Relaxed crystal structures

Na3H(OH)2 (C2/m), relaxed in r2SCAN:
{"group": "C2/m", "cell": {"a": 10.59, "b": 3.453, "c": 5.161, "beta": 112.12}, "sites": [["Na", "2c", 0, 0, 0.5], ["Na", "4i", 0.3416, 0, 0.9106], ["O", "4i", 0.3247, 0, 0.3408], ["H", "4i", 0.2539, 0, 0.4152], ["H", "2a", 0, 0, 0]]}

Na3LaH2O2 (R-3m), relaxed in r2SCAN:
{"group": "R-3m", "cell": {"a": 3.617, "c": 32.996}, "sites": [["La", "3a", 0, 0, 0], ["Na", "3b", 0, 0, 0.5], ["Na", "6c", 0, 0, 0.2482], ["O", "6c", 0, 0, 0.371], ["H", "6c", 0, 0, 0.1257]]}

Na5O(OH)3 (Cm), relaxed in r2SCAN:
{"group": "Cm", "cell": {"a": 13.238, "b": 3.907, "c": 6.466, "beta": 111.89}, "sites": [["Na", "2a", 0.5625, 0, 0.1875], ["Na", "2a", 0.4306, 0, 0.7538], ["Na", "2a", 0.1556, 0, -0.0279], ["Na", "2a", 0.8047, 0, 0.8778], ["Na", "2a", 0.9404, 0, 0.3222], ["O", "2a", -0.0125, 0, -0.0008], ["O", "2a", 0.7413, 0, 0.1624], ["O", "2a", 0.2429, 0, 0.7068], ["O", "2a", 0.5119, 0, 0.4951], ["H", "2a", 0.7573, 0, 0.3203], ["H", "2a", 0.1848, 0, 0.5632], ["H", "2a", 0.5862, 0, 0.5987]]}

Na4(O2)(OH)2 (Cm), relaxed in r2SCAN:
{"group": "Cm", "cell": {"a": 6.272, "b": 3.827, "c": 9.675, "beta": 106.19}, "sites": [["Na", "2a", 0.667, 0, 0], ["Na", "2a", 0.3747, 0, 0.2622], ["Na", "2a", 0.8124, 0, 0.507], ["Na", "2a", 0.251, 0, 0.7578], ["O", "2a", 0.0423, 0, 0.0708], ["O", "2a", 0.9671, 0, 0.9053], ["O", "2a", 0.0666, 0, 0.3556], ["O", "2a", 0.534, 0, 0.6393], ["H", "2a", 0.0277, 0, 0.251], ["H", "2a", 0.6057, 0, 0.7411]]}

NaBaHO (P4/mmm), relaxed in r2SCAN:
{"group": "P4/mmm", "cell": {"a": 3.777, "c": 5.3}, "sites": [["Na", "1a", 0, 0, 0], ["Ba", "1d", 0.5, 0.5, 0.5], ["O", "1b", 0, 0, 0.5], ["H", "1c", 0.5, 0.5, 0]]}

Na2SiO2(OH)2 (C2), relaxed in r2SCAN:
{"group": "C2", "cell": {"a": 7.945, "b": 7.006, "c": 5.364, "beta": 141.82}, "sites": [["Si", "2a", 0, 0, 0], ["Na", "2a", 0, 0.5793, 0], ["Na", "2b", 0, 0.8184, 0.5], ["O", "4c", 0.1411, 0.14, 0.9439], ["O", "4c", 0.7681, 0.8789, 0.5924], ["H", "4c", 1.0011, 0.2343, 0.7236]]}

Na3YO2(OH)2 (R-3m), relaxed in r2SCAN:
{"group": "R-3m", "cell": {"a": 3.508, "c": 31.64}, "sites": [["Na", "3a", 0, 0, 0], ["Na", "6c", 0, 0, 0.2559], ["Y", "3b", 0, 0, 0.5], ["O", "6c", 0, 0, 0.1308], ["O", "6c", 0, 0, 0.376], ["H", "6c", 0, 0, 0.4063]]}

Na3YH2O2 (R-3m), relaxed in r2SCAN:
{"group": "R-3m", "cell": {"a": 3.401, "c": 33.075}, "sites": [["Y", "3a", 0, 0, 0], ["Na", "3b", 0, 0, 0.5], ["Na", "6c", 0, 0, 0.25], ["O", "6c", 0, 0, 0.3687], ["H", "6c", 0, 0, 0.1249]]}

Na3YH2O2 (R-3m), relaxed in r2SCAN:
{"group": "R-3m", "cell": {"a": 3.386, "c": 34.057}, "sites": [["Y", "3a", 0, 0, 0], ["Na", "3b", 0, 0, 0.5], ["Na", "6c", 0, 0, 0.4146], ["O", "6c", 0, 0, 0.2988], ["H", "6c", 0, 0, 0.1238]]}
